Relaxed structures from a DFT study of these cases:
- a single Cu adatom on bare RuO2(110)
- a 2-atom Cu cluster on bare RuO2(110)
- a 3-atom Cu cluster on bare RuO2(110)
- a 4-atom Cu cluster on bare RuO2(110)
- a 5-atom Cu cluster on bare RuO2(110)
- a 6-atom Cu cluster on bare RuO2(110)

They can include metastable forms and reference structures, such as a clean host or a free molecule. Learned potentials proposed many of the starting structures, and made any amorphous part.

A slab (Cu5O72Ru36, net moment 7.4 μB), relaxed in r2SCAN+rVV10 with the first 36 atoms held:
113
Lattice="11.253 0 0 -4.1649 10.4539 0 0 0 27.3" pbc="T T F"
O 0 0 2
O 8.684 1.742 2
O 6.114 3.484 2
O 3.544 5.227 2
O 0.975 6.969 2
O -1.595 8.711 2
O 2.367 0.725 3.229
Ru 4.342 0.871 3.229
Ru 9.968 0.871 3.229
O 6.316 1.017 3.229
O -0.202 2.467 3.229
Ru 1.772 2.613 3.229
Ru 7.399 2.613 3.229
O 3.747 2.759 3.229
O 8.481 4.21 3.229
Ru -0.797 4.356 3.229
Ru 4.829 4.356 3.229
O 1.177 4.502 3.229
O 5.912 5.952 3.229
Ru 2.259 6.098 3.229
Ru 7.886 6.098 3.229
O -1.393 6.244 3.229
O 3.342 7.694 3.229
Ru -0.31 7.84 3.229
Ru 5.316 7.84 3.229
O 7.291 7.986 3.229
O 0.772 9.437 3.229
Ru -2.88 9.582 3.229
Ru 2.747 9.582 3.229
O 4.721 9.728 3.229
O 0 0 4.457
O 8.684 1.742 4.457
O 6.114 3.484 4.457
O 3.544 5.227 4.457
O 0.975 6.969 4.457
O -1.595 8.711 4.457
O 4.356 0.865 5.094
O 1.769 2.617 5.092
O -0.807 4.371 5.097
O 7.882 6.108 5.101
O 5.32 7.841 5.103
O 2.758 9.575 5.098
Ru 3.062 1.736 6.311
Ru 0.487 3.49 6.31
Ru -2.086 5.236 6.328
Ru 6.601 6.973 6.332
Ru 4.036 8.709 6.331
Ru 1.465 10.452 6.32
Ru 0 0.004 6.42
O 1.975 0.146 6.374
O 6.711 1.596 6.38
Ru 8.684 1.746 6.427
O -0.597 1.893 6.373
O 4.143 3.337 6.372
Ru 6.118 3.485 6.418
O 8.093 3.634 6.377
O 1.573 5.084 6.385
Ru 3.549 5.225 6.413
O 5.525 5.373 6.374
O -0.999 6.826 6.396
Ru 0.975 6.973 6.43
O 2.95 7.116 6.387
O 7.684 8.567 6.397
Ru -1.593 8.713 6.438
O 0.379 8.86 6.381
O 5.111 10.311 6.387
O 4.353 0.857 7.534
O 1.767 2.606 7.503
O -0.812 4.366 7.55
O 7.877 6.103 7.584
O 5.319 7.838 7.59
O 2.754 9.579 7.569
O 11.227 0.001 8.339
O 6.153 3.5 8.342
O 3.584 5.266 8.334
O 8.677 1.755 8.365
O 0.976 7.002 8.368
O -1.584 8.709 8.383
O 2.37 0.759 9.408
Ru 1.754 2.642 9.4
O 3.737 2.753 9.388
Ru -0.847 4.388 9.422
O 1.16 4.521 9.436
Ru 7.859 6.128 9.439
Ru 5.338 7.847 9.445
Ru 2.777 9.582 9.421
Ru 4.359 0.862 9.46
O -0.22 2.524 9.538
O 6.328 0.988 9.599
Ru 4.832 4.337 9.601
Ru 2.294 6.111 9.593
O -1.445 6.273 9.639
O 0.823 9.425 9.642
Ru -2.88 9.637 9.619
Ru 9.986 0.9 9.658
Ru 7.384 2.613 9.675
O 8.456 4.258 9.672
O 5.906 5.958 9.71
O 3.375 7.707 9.676
Ru -0.304 7.847 9.678
O 7.292 8.015 9.702
O 4.746 9.716 9.662
O 8.691 1.765 10.772
O 0.137 0.242 10.91
O 5.985 3.3 10.904
O 3.439 5.031 10.859
O 0.897 6.743 10.875
O -1.494 8.943 10.875
Cu 0.803 4.908 11.532
Cu 3.298 0.159 11.652
Cu 1.201 1.639 11.681
Cu 4.785 2.023 11.673
Cu 2.713 3.428 11.679

A slab (Cu5O72Ru36, net moment 4 μB), relaxed in RPBE with the first 36 atoms held:
113
Lattice="11.253 0 0 -4.1649 10.4539 0 0 0 27.3" pbc="T T F"
O 0 0 2
O 8.684 1.742 2
O 6.114 3.484 2
O 3.544 5.227 2
O 0.975 6.969 2
O -1.595 8.711 2
O 2.367 0.725 3.229
Ru 4.342 0.871 3.229
Ru 9.968 0.871 3.229
O 6.316 1.017 3.229
O -0.202 2.467 3.229
Ru 1.772 2.613 3.229
Ru 7.399 2.613 3.229
O 3.747 2.759 3.229
O 8.481 4.21 3.229
Ru -0.797 4.356 3.229
Ru 4.829 4.356 3.229
O 1.177 4.502 3.229
O 5.912 5.952 3.229
Ru 2.259 6.098 3.229
Ru 7.886 6.098 3.229
O -1.393 6.244 3.229
O 3.342 7.694 3.229
Ru -0.31 7.84 3.229
Ru 5.316 7.84 3.229
O 7.291 7.986 3.229
O 0.772 9.437 3.229
Ru -2.88 9.582 3.229
Ru 2.747 9.582 3.229
O 4.721 9.728 3.229
O 0 0 4.457
O 8.684 1.742 4.457
O 6.114 3.484 4.457
O 3.544 5.227 4.457
O 0.975 6.969 4.457
O -1.595 8.711 4.457
O 4.354 0.863 5.143
O 1.771 2.618 5.139
O -0.801 4.378 5.143
O 7.882 6.109 5.147
O 5.319 7.84 5.149
O 2.754 9.571 5.148
O 1.972 0.142 6.435
O 6.718 1.597 6.438
Ru 3.065 1.735 6.383
O -0.602 1.891 6.426
O 4.148 3.34 6.438
Ru 0.486 3.494 6.375
O 8.091 3.625 6.432
Ru 9.165 5.237 6.393
O 5.522 5.366 6.433
Ru 6.6 6.973 6.4
Ru 4.037 8.705 6.4
O 5.114 10.316 6.444
Ru 1.463 10.449 6.392
Ru -0.003 0.008 6.459
Ru 8.685 1.744 6.486
Ru 6.123 3.48 6.458
O 1.58 5.089 6.454
Ru 3.552 5.223 6.483
O -0.998 6.837 6.462
Ru 0.973 6.973 6.486
O 2.947 7.107 6.452
O 7.686 8.575 6.456
Ru -1.598 8.716 6.505
O 0.371 8.854 6.451
O 4.352 0.852 7.642
O 1.77 2.607 7.6
O -0.819 4.367 7.639
O 7.878 6.108 7.673
O 5.317 7.83 7.685
O 2.758 9.578 7.659
O 11.235 0.018 8.416
O 6.151 3.488 8.418
O 8.683 1.752 8.461
O 3.595 5.268 8.454
O 0.972 6.999 8.459
O -1.587 8.728 8.501
Ru 1.764 2.644 9.533
O 3.745 2.749 9.549
O 1.163 4.521 9.542
O 2.368 0.771 9.585
Ru 4.356 0.868 9.619
Ru -0.824 4.393 9.562
Ru 7.866 6.138 9.568
Ru 5.34 7.83 9.586
Ru 2.78 9.58 9.555
O 6.325 0.985 9.708
O -0.203 2.53 9.655
Ru 4.87 4.306 9.748
Ru 2.275 6.104 9.717
O -1.432 6.269 9.727
Ru 10.015 0.881 9.784
Ru 7.373 2.63 9.79
O 8.473 4.274 9.787
O 5.92 5.941 9.817
O 3.364 7.708 9.779
Ru -0.304 7.857 9.796
O 7.288 8.025 9.816
O 0.833 9.43 9.757
Ru -2.914 9.666 9.774
O 4.746 9.698 9.771
O 8.7 1.759 10.835
O 3.487 5.068 10.958
O 0.892 6.76 11.044
O -1.519 8.929 10.999
O 0.119 0.234 11.138
O 6.009 3.316 11.119
Cu 3.323 0.11 11.919
Cu 2.686 3.524 11.931
Cu 0.698 5.013 11.894
Cu 1.151 1.697 11.961
Cu 4.818 2.01 11.954

A slab (Cu5O72Ru36, net moment 8.3 μB), relaxed in r2SCAN+rVV10 with the first 36 atoms held:
113
Lattice="11.253 0 0 -4.1649 10.4539 0 0 0 27.3" pbc="T T F"
O 0 0 2
O 8.684 1.742 2
O 6.114 3.484 2
O 3.544 5.227 2
O 0.975 6.969 2
O -1.595 8.711 2
O 2.367 0.725 3.229
Ru 4.342 0.871 3.229
Ru 9.968 0.871 3.229
O 6.316 1.017 3.229
O -0.202 2.467 3.229
Ru 1.772 2.613 3.229
Ru 7.399 2.613 3.229
O 3.747 2.759 3.229
O 8.481 4.21 3.229
Ru -0.797 4.356 3.229
Ru 4.829 4.356 3.229
O 1.177 4.502 3.229
O 5.912 5.952 3.229
Ru 2.259 6.098 3.229
Ru 7.886 6.098 3.229
O -1.393 6.244 3.229
O 3.342 7.694 3.229
Ru -0.31 7.84 3.229
Ru 5.316 7.84 3.229
O 7.291 7.986 3.229
O 0.772 9.437 3.229
Ru -2.88 9.582 3.229
Ru 2.747 9.582 3.229
O 4.721 9.728 3.229
O 0 0 4.457
O 8.684 1.742 4.457
O 6.114 3.484 4.457
O 3.544 5.227 4.457
O 0.975 6.969 4.457
O -1.595 8.711 4.457
O 4.333 0.877 5.098
O 1.768 2.616 5.1
O -0.793 4.353 5.101
O 7.895 6.092 5.098
O 5.321 7.837 5.097
O 2.742 9.585 5.097
Ru 3.052 1.746 6.325
Ru 0.487 3.485 6.329
Ru -2.077 5.223 6.325
Ru 6.6 6.97 6.319
Ru 4.031 8.711 6.325
Ru 1.463 10.453 6.319
Ru -0.001 0 6.421
O 1.975 0.146 6.383
O 6.71 1.596 6.381
Ru 8.684 1.741 6.423
O -0.594 1.889 6.384
O 4.139 3.338 6.383
Ru 6.114 3.484 6.421
O 8.088 3.63 6.385
O 1.569 5.08 6.384
Ru 3.544 5.228 6.421
O 5.518 5.372 6.379
O -1 6.823 6.385
Ru 0.976 6.969 6.423
O 2.949 7.115 6.378
O 7.683 8.566 6.379
Ru -1.595 8.711 6.42
O 0.379 8.857 6.381
O 5.114 10.307 6.378
O 5.32 7.838 7.537
O 2.743 9.585 7.537
O 4.332 0.878 7.555
O 1.766 2.617 7.581
O -0.792 4.352 7.582
O 7.895 6.092 7.555
O 0.015 0.006 8.348
O 3.543 5.211 8.348
O 8.685 1.758 8.351
O 6.113 3.485 8.355
O 0.96 6.962 8.352
O -1.596 8.713 8.354
Ru 4.308 0.894 9.406
Ru 1.751 2.627 9.434
Ru -0.778 4.342 9.435
Ru 7.918 6.076 9.405
O 3.355 7.713 9.469
Ru 5.333 7.829 9.457
Ru 2.729 9.594 9.457
O 4.708 9.709 9.469
O 2.343 0.758 9.649
Ru 9.952 0.843 9.613
O 6.267 1.022 9.564
O 3.707 2.77 9.649
O 8.519 4.201 9.646
O 5.958 5.948 9.564
Ru 2.28 6.122 9.613
O -1.371 6.212 9.646
O 7.311 7.943 9.566
O 0.749 9.481 9.564
O -0.209 2.457 9.693
Ru 7.392 2.605 9.65
Ru 4.83 4.368 9.653
O 1.184 4.511 9.694
Ru -0.306 7.851 9.65
Ru -2.891 9.576 9.655
O 6.111 3.485 10.757
O -1.597 8.714 10.759
O 8.551 1.581 10.884
O 3.679 5.389 10.895
O 1.074 7.152 10.882
O 6.989 10.268 10.894
Cu 7.611 0.135 11.673
Cu 4.622 6.835 11.679
Cu 2.071 8.559 11.673
Cu 5.994 8.857 11.679
Cu 4.03 8.713 12.911

A slab (Cu5O72Ru36, net moment 4.2 μB), relaxed in RPBE with the first 36 atoms held:
113
Lattice="11.253 0 0 -4.1649 10.4539 0 0 0 27.3" pbc="T T F"
O 0 0 2
O 8.684 1.742 2
O 6.114 3.484 2
O 3.544 5.227 2
O 0.975 6.969 2
O -1.595 8.711 2
O 2.367 0.725 3.229
Ru 4.342 0.871 3.229
Ru 9.968 0.871 3.229
O 6.316 1.017 3.229
O -0.202 2.467 3.229
Ru 1.772 2.613 3.229
Ru 7.399 2.613 3.229
O 3.747 2.759 3.229
O 8.481 4.21 3.229
Ru -0.797 4.356 3.229
Ru 4.829 4.356 3.229
O 1.177 4.502 3.229
O 5.912 5.952 3.229
Ru 2.259 6.098 3.229
Ru 7.886 6.098 3.229
O -1.393 6.244 3.229
O 3.342 7.694 3.229
Ru -0.31 7.84 3.229
Ru 5.316 7.84 3.229
O 7.291 7.986 3.229
O 0.772 9.437 3.229
Ru -2.88 9.582 3.229
Ru 2.747 9.582 3.229
O 4.721 9.728 3.229
O 0 0 4.457
O 8.684 1.742 4.457
O 6.114 3.484 4.457
O 3.544 5.227 4.457
O 0.975 6.969 4.457
O -1.595 8.711 4.457
O 4.331 0.878 5.147
O 1.771 2.614 5.149
O -0.792 4.352 5.145
O 7.891 6.094 5.145
O 5.322 7.836 5.145
O 2.742 9.586 5.143
Ru 5.624 0.002 6.384
O 6.708 1.602 6.431
Ru 3.05 1.746 6.401
O -0.597 1.883 6.443
Ru 0.49 3.483 6.396
O 8.084 3.627 6.435
O 1.573 5.084 6.443
Ru -2.077 5.223 6.388
O -0.999 6.828 6.435
Ru 6.602 6.968 6.389
O 2.947 7.111 6.44
Ru 4.032 8.711 6.393
O 0.373 8.856 6.431
O 5.117 10.31 6.441
Ru 11.249 0.003 6.489
O 1.966 0.138 6.463
Ru 8.679 1.743 6.453
O 4.143 3.349 6.463
Ru 6.115 3.484 6.483
Ru 3.54 5.23 6.489
O 5.511 5.366 6.457
Ru 0.972 6.973 6.452
O 7.687 8.575 6.457
Ru -1.594 8.71 6.483
O 7.902 6.087 7.647
O 5.317 7.84 7.631
O 2.743 9.585 7.633
O 4.334 0.876 7.651
O 1.763 2.62 7.68
O -0.789 4.35 7.67
O 8.676 1.752 8.403
O 0.963 6.972 8.402
O 0.004 0.003 8.474
O 6.131 3.477 8.456
O 3.542 5.222 8.475
O -1.581 8.698 8.456
Ru 4.316 0.888 9.548
Ru 7.935 6.065 9.546
Ru 1.743 2.633 9.585
Ru -0.761 4.331 9.561
O 3.354 7.723 9.615
Ru 5.339 7.825 9.593
Ru 2.731 9.593 9.59
O 4.699 9.706 9.614
O 2.353 0.762 9.75
O 6.278 1.003 9.708
O 3.708 2.759 9.75
O 5.975 5.953 9.69
O 7.314 7.927 9.69
O 0.771 9.477 9.708
Ru 9.893 0.873 9.768
O -0.217 2.452 9.813
Ru 7.452 2.554 9.802
O 8.545 4.195 9.776
Ru 4.851 4.362 9.751
O 1.185 4.521 9.814
O -1.355 6.189 9.776
Ru 2.228 6.168 9.768
Ru -0.235 7.812 9.802
Ru -2.877 9.559 9.75
O 6.145 3.461 10.827
O -1.561 8.69 10.827
O 3.647 5.412 11
O 6.955 10.289 11
O 8.556 1.573 11.172
O 1.085 7.151 11.173
Cu 4.459 6.897 11.945
Cu 5.875 8.985 11.945
Cu 7.753 0.048 12.028
Cu 2.204 8.461 12.028
Cu 4.081 8.678 13.53

A slab (Cu6O72Ru36, net moment 2.2 μB), relaxed in PBEsol with the first 36 atoms held:
114
Lattice="11.253 0 0 -4.1649 10.4539 0 0 0 27.3" pbc="T T F"
O 0 0 2
O 8.684 1.742 2
O 6.114 3.484 2
O 3.544 5.227 2
O 0.975 6.969 2
O -1.595 8.711 2
O 2.367 0.725 3.229
Ru 4.342 0.871 3.229
Ru 9.968 0.871 3.229
O 6.316 1.017 3.229
O -0.202 2.467 3.229
Ru 1.772 2.613 3.229
Ru 7.399 2.613 3.229
O 3.747 2.759 3.229
O 8.481 4.21 3.229
Ru -0.797 4.356 3.229
Ru 4.829 4.356 3.229
O 1.177 4.502 3.229
O 5.912 5.952 3.229
Ru 2.259 6.098 3.229
Ru 7.886 6.098 3.229
O -1.393 6.244 3.229
O 3.342 7.694 3.229
Ru -0.31 7.84 3.229
Ru 5.316 7.84 3.229
O 7.291 7.986 3.229
O 0.772 9.437 3.229
Ru -2.88 9.582 3.229
Ru 2.747 9.582 3.229
O 4.721 9.728 3.229
O 0 0 4.457
O 8.684 1.742 4.457
O 6.114 3.484 4.457
O 3.544 5.227 4.457
O 0.975 6.969 4.457
O -1.595 8.711 4.457
O 4.332 0.87 5.102
O 1.749 2.611 5.108
O -0.808 4.351 5.112
O 7.885 6.087 5.112
O 5.327 7.829 5.109
O 2.754 9.569 5.103
Ru 3.041 1.744 6.303
Ru 0.48 3.48 6.325
Ru 9.167 5.221 6.325
Ru 6.606 6.958 6.321
Ru 4.034 8.705 6.308
Ru 1.467 10.448 6.296
O 1.965 0.127 6.382
O 6.712 1.599 6.359
Ru 8.677 1.737 6.411
O -0.607 1.874 6.391
O 4.135 3.346 6.361
Ru 6.103 3.479 6.388
O 8.076 3.616 6.389
O 1.573 5.081 6.365
Ru 3.535 5.223 6.412
O 5.503 5.36 6.387
O -0.993 6.821 6.365
Ru 0.978 6.96 6.391
O 2.943 7.101 6.376
O 7.689 8.567 6.37
Ru -1.593 8.701 6.4
O 0.374 8.842 6.375
O 5.113 10.313 6.368
Ru 7.083 10.447 6.394
O 4.343 0.876 7.471
O 1.77 2.636 7.538
O 5.32 7.827 7.526
O 2.758 9.573 7.512
O -0.806 4.354 7.551
O 7.891 6.094 7.555
O 6.08 3.48 8.308
O 0.973 6.915 8.316
O -1.624 8.626 8.333
O 7.041 10.426 8.321
O 8.656 1.717 8.356
O 3.505 5.209 8.357
O 2.323 0.705 9.325
Ru 4.291 0.827 9.358
O 6.259 0.986 9.447
Ru -0.846 4.345 9.417
Ru 7.887 6.068 9.427
Ru 5.312 7.794 9.389
O 0.756 9.423 9.36
Ru 2.735 9.553 9.435
Ru 1.69 2.601 9.472
O 3.364 7.683 9.524
Ru -2.904 9.548 9.536
Ru 9.946 0.843 9.589
O -0.254 2.477 9.564
Ru 7.323 2.601 9.592
O 3.689 2.724 9.558
O 8.447 4.186 9.598
Ru 4.836 4.329 9.617
O 5.93 5.934 9.564
Ru 2.222 6.105 9.648
O -1.402 6.218 9.637
Ru -0.28 7.804 9.578
O 7.264 7.939 9.585
O 4.723 9.652 9.573
O 1.099 4.471 9.672
O 3.52 5.189 10.668
O -1.523 8.801 10.748
O 0.07 0.089 10.8
O 8.562 1.586 10.777
O 5.977 3.29 10.831
O 1.106 7.219 10.9
Cu 3.445 2.196 11.486
Cu 7.669 0.13 11.617
Cu 5.483 0.914 11.705
Cu 1.329 1.169 11.654
Cu 1.72 8.906 11.653
Cu -0.742 10.235 11.67

A slab (Cu6O72Ru36, net moment 2.3 μB), relaxed in PBEsol with the first 36 atoms held:
114
Lattice="11.253 0 0 -4.1649 10.4539 0 0 0 27.3" pbc="T T F"
O 0 0 2
O 8.684 1.742 2
O 6.114 3.484 2
O 3.544 5.227 2
O 0.975 6.969 2
O -1.595 8.711 2
O 2.367 0.725 3.229
Ru 4.342 0.871 3.229
Ru 9.968 0.871 3.229
O 6.316 1.017 3.229
O -0.202 2.467 3.229
Ru 1.772 2.613 3.229
Ru 7.399 2.613 3.229
O 3.747 2.759 3.229
O 8.481 4.21 3.229
Ru -0.797 4.356 3.229
Ru 4.829 4.356 3.229
O 1.177 4.502 3.229
O 5.912 5.952 3.229
Ru 2.259 6.098 3.229
Ru 7.886 6.098 3.229
O -1.393 6.244 3.229
O 3.342 7.694 3.229
Ru -0.31 7.84 3.229
Ru 5.316 7.84 3.229
O 7.291 7.986 3.229
O 0.772 9.437 3.229
Ru -2.88 9.582 3.229
Ru 2.747 9.582 3.229
O 4.721 9.728 3.229
O 0 0 4.457
O 8.684 1.742 4.457
O 6.114 3.484 4.457
O 3.544 5.227 4.457
O 0.975 6.969 4.457
O -1.595 8.711 4.457
O 4.337 0.874 5.107
O 1.762 2.62 5.107
O -0.802 4.359 5.11
O 7.891 6.095 5.111
O 5.327 7.833 5.109
O 2.752 9.579 5.106
Ru 3.053 1.745 6.307
Ru 0.48 3.49 6.316
Ru -2.082 5.227 6.322
Ru 6.61 6.963 6.316
Ru 4.035 8.709 6.309
Ru 1.464 10.452 6.311
Ru 0 -0.001 6.402
O 1.969 0.136 6.372
O 6.715 1.603 6.368
Ru 8.682 1.741 6.396
O -0.602 1.879 6.373
O 4.147 3.348 6.372
Ru 6.114 3.482 6.397
O 8.083 3.622 6.37
O 1.576 5.091 6.373
Ru 3.545 5.227 6.402
O 5.514 5.361 6.374
O -0.994 6.832 6.37
Ru 0.975 6.971 6.396
O 2.942 7.107 6.37
O 7.692 8.575 6.374
Ru -1.592 8.712 6.397
O 0.375 8.85 6.368
O 5.119 10.317 6.37
O 4.335 0.875 7.503
O 1.76 2.622 7.522
O -0.804 4.361 7.549
O 5.326 7.834 7.521
O 2.757 9.575 7.515
O 7.893 6.093 7.551
O 8.695 1.743 8.321
O 6.11 3.495 8.326
O 3.544 5.231 8.338
O 0.978 6.958 8.321
O -1.607 8.711 8.326
O 7.084 10.453 8.338
Ru 4.317 0.887 9.415
O 6.292 1.005 9.424
Ru 1.73 2.642 9.387
Ru -0.826 4.375 9.416
Ru 7.907 6.084 9.42
Ru 5.348 7.819 9.385
O 0.774 9.464 9.424
Ru 2.751 9.58 9.434
O 2.35 0.782 9.517
O 3.687 2.755 9.517
O 3.394 7.704 9.518
O 4.731 9.677 9.518
Ru 9.949 0.864 9.601
O -0.228 2.509 9.582
Ru 7.388 2.589 9.576
O 8.47 4.203 9.618
Ru 4.824 4.337 9.599
O 1.13 4.51 9.582
O 5.952 5.951 9.582
Ru 2.259 6.118 9.601
O -1.39 6.257 9.618
Ru -0.292 7.86 9.576
O 7.307 7.949 9.582
Ru -2.864 9.594 9.598
O 0.001 0.004 10.644
O 3.541 5.224 10.644
O 8.552 1.545 10.836
O 5.973 3.267 10.828
O 1.109 7.165 10.836
O -1.445 8.923 10.828
Cu 7.491 0.224 11.657
Cu 5.163 1.837 11.704
Cu 1.944 8.639 11.657
Cu -0.418 10.205 11.704
Cu 1.513 10.419 13.071
Cu 3.79 1.247 13.507

A slab (Cu6O72Ru36, net moment 2.9 μB), relaxed in PBEsol with the first 36 atoms held:
114
Lattice="11.253 0 0 -4.1649 10.4539 0 0 0 27.3" pbc="T T F"
O 0 0 2
O 8.684 1.742 2
O 6.114 3.484 2
O 3.544 5.227 2
O 0.975 6.969 2
O -1.595 8.711 2
O 2.367 0.725 3.229
Ru 4.342 0.871 3.229
Ru 9.968 0.871 3.229
O 6.316 1.017 3.229
O -0.202 2.467 3.229
Ru 1.772 2.613 3.229
Ru 7.399 2.613 3.229
O 3.747 2.759 3.229
O 8.481 4.21 3.229
Ru -0.797 4.356 3.229
Ru 4.829 4.356 3.229
O 1.177 4.502 3.229
O 5.912 5.952 3.229
Ru 2.259 6.098 3.229
Ru 7.886 6.098 3.229
O -1.393 6.244 3.229
O 3.342 7.694 3.229
Ru -0.31 7.84 3.229
Ru 5.316 7.84 3.229
O 7.291 7.986 3.229
O 0.772 9.437 3.229
Ru -2.88 9.582 3.229
Ru 2.747 9.582 3.229
O 4.721 9.728 3.229
O 0 0 4.457
O 8.684 1.742 4.457
O 6.114 3.484 4.457
O 3.544 5.227 4.457
O 0.975 6.969 4.457
O -1.595 8.711 4.457
O 4.322 0.883 5.1
O 1.757 2.622 5.11
O -0.798 4.355 5.112
O 7.9 6.087 5.11
O 5.335 7.826 5.1
O 2.746 9.581 5.094
Ru 5.613 0.007 6.284
Ru 3.046 1.748 6.312
Ru 0.48 3.488 6.327
Ru -2.076 5.221 6.327
Ru 6.61 6.961 6.312
Ru 4.044 8.701 6.284
O 1.967 0.135 6.385
O 6.71 1.606 6.364
Ru 8.68 1.736 6.388
O -0.601 1.877 6.38
O 4.146 3.347 6.384
Ru 6.113 3.484 6.417
O 8.08 3.621 6.38
O 1.577 5.088 6.379
Ru 3.545 5.224 6.416
O 5.512 5.361 6.385
O -0.996 6.832 6.379
Ru 0.977 6.972 6.389
O 2.946 7.103 6.366
O 7.689 8.574 6.384
Ru -1.597 8.711 6.416
O 0.369 8.85 6.365
O 5.122 10.312 6.364
Ru -4.164 10.453 6.417
O 2.746 9.581 7.441
O 4.321 0.884 7.507
O 1.762 2.619 7.543
O 7.895 6.09 7.543
O 5.336 7.825 7.507
O -0.798 4.354 7.568
O 8.701 1.769 8.294
O 0.953 6.936 8.296
O 6.098 3.495 8.364
O 3.558 5.209 8.363
O -1.616 8.717 8.362
O -4.149 10.443 8.363
Ru 2.744 9.579 9.319
Ru 4.312 0.886 9.428
O 6.306 0.994 9.358
Ru 1.743 2.629 9.41
Ru -0.799 4.353 9.442
Ru 7.911 6.076 9.41
O 3.349 7.71 9.356
Ru 5.342 7.819 9.428
O 0.784 9.448 9.356
O 4.704 9.71 9.357
O 2.34 0.771 9.584
Ru 9.931 0.871 9.575
O -0.217 2.471 9.618
Ru 7.412 2.578 9.576
O 3.689 2.761 9.586
O 8.491 4.197 9.618
Ru 4.827 4.352 9.63
O 1.164 4.508 9.617
O 5.965 5.944 9.585
Ru 2.244 6.124 9.574
O -1.382 6.234 9.617
Ru -0.28 7.835 9.573
O 7.314 7.933 9.585
Ru -2.882 9.579 9.628
O 8.533 1.519 10.843
O 6.009 3.244 10.795
O 3.647 5.46 10.796
O 1.119 7.183 10.836
O -1.419 8.892 10.796
O 6.906 10.268 10.794
Cu 5.482 1.547 11.587
Cu 4.171 7.158 11.587
Cu 5.535 9.146 11.588
Cu -0.046 10.012 11.588
Cu 7.568 0.084 11.659
Cu 2.082 8.616 11.657

A slab (Cu6O72Ru36, net moment 3.3 μB), relaxed in PBEsol with the first 36 atoms held:
114
Lattice="11.253 0 0 -4.1649 10.4539 0 0 0 27.3" pbc="T T F"
O 0 0 2
O 8.684 1.742 2
O 6.114 3.484 2
O 3.544 5.227 2
O 0.975 6.969 2
O -1.595 8.711 2
O 2.367 0.725 3.229
Ru 4.342 0.871 3.229
Ru 9.968 0.871 3.229
O 6.316 1.017 3.229
O -0.202 2.467 3.229
Ru 1.772 2.613 3.229
Ru 7.399 2.613 3.229
O 3.747 2.759 3.229
O 8.481 4.21 3.229
Ru -0.797 4.356 3.229
Ru 4.829 4.356 3.229
O 1.177 4.502 3.229
O 5.912 5.952 3.229
Ru 2.259 6.098 3.229
Ru 7.886 6.098 3.229
O -1.393 6.244 3.229
O 3.342 7.694 3.229
Ru -0.31 7.84 3.229
Ru 5.316 7.84 3.229
O 7.291 7.986 3.229
O 0.772 9.437 3.229
Ru -2.88 9.582 3.229
Ru 2.747 9.582 3.229
O 4.721 9.728 3.229
O 0 0 4.457
O 8.684 1.742 4.457
O 6.114 3.484 4.457
O 3.544 5.227 4.457
O 0.975 6.969 4.457
O -1.595 8.711 4.457
O 4.35 0.865 5.112
O 1.789 2.596 5.105
O -0.79 4.351 5.096
O 7.871 6.109 5.099
O 5.305 7.856 5.109
O 2.744 9.587 5.112
Ru 5.631 0.002 6.326
Ru 3.065 1.741 6.323
Ru 0.503 3.475 6.294
Ru -2.086 5.235 6.285
Ru 6.596 6.979 6.306
Ru 4.025 8.721 6.324
Ru 0.002 0 6.402
O 1.973 0.136 6.389
O 6.711 1.611 6.374
Ru 8.681 1.749 6.403
O -0.601 1.879 6.376
O 4.144 3.352 6.379
Ru 6.109 3.493 6.402
O 8.08 3.627 6.37
O 1.583 5.085 6.361
Ru 3.547 5.229 6.419
O 5.51 5.37 6.377
O -0.992 6.833 6.356
Ru 0.98 6.964 6.386
O 2.948 7.106 6.38
O 7.696 8.575 6.375
Ru -1.587 8.71 6.412
O 0.379 8.848 6.381
O 5.119 10.321 6.377
O 1.801 2.623 7.529
O -0.789 4.358 7.454
O 7.872 6.11 7.497
O 5.304 7.847 7.532
O 4.351 0.868 7.553
O 2.747 9.593 7.561
O 8.634 1.704 8.33
O 6.076 3.485 8.333
O 0.996 6.95 8.298
O 7.085 10.415 8.33
O 3.546 5.212 8.371
O -1.593 8.699 8.353
O -0.192 2.436 9.327
O 8.486 4.213 9.349
Ru -0.805 4.315 9.332
Ru 4.368 0.83 9.422
Ru 7.865 6.103 9.412
O -1.4 6.199 9.369
Ru 5.275 7.836 9.4
Ru 2.724 9.588 9.433
Ru 9.95 0.863 9.546
Ru 1.8 2.538 9.46
O 1.17 4.444 9.517
O 5.897 5.99 9.543
O 2.41 0.689 9.561
O 6.317 1.022 9.644
Ru 7.38 2.643 9.586
Ru 2.212 6.102 9.63
O 3.313 7.719 9.594
Ru -0.285 7.769 9.584
O 7.224 7.973 9.554
O 0.773 9.4 9.618
Ru -2.889 9.553 9.583
O 4.695 9.708 9.597
O 3.76 2.683 9.659
Ru 4.848 4.344 9.654
O 3.489 5.184 10.683
O 0.065 0.102 10.789
O 8.803 1.928 10.771
O -1.688 8.529 10.767
O 6.335 3.731 10.878
O 0.769 6.715 10.914
Cu 1.005 3.93 11.505
Cu 7.844 4.826 11.606
Cu -0.74 5.566 11.637
Cu -2.569 7.084 11.616
Cu 0.642 1.643 11.656
Cu 9.896 3.224 11.651
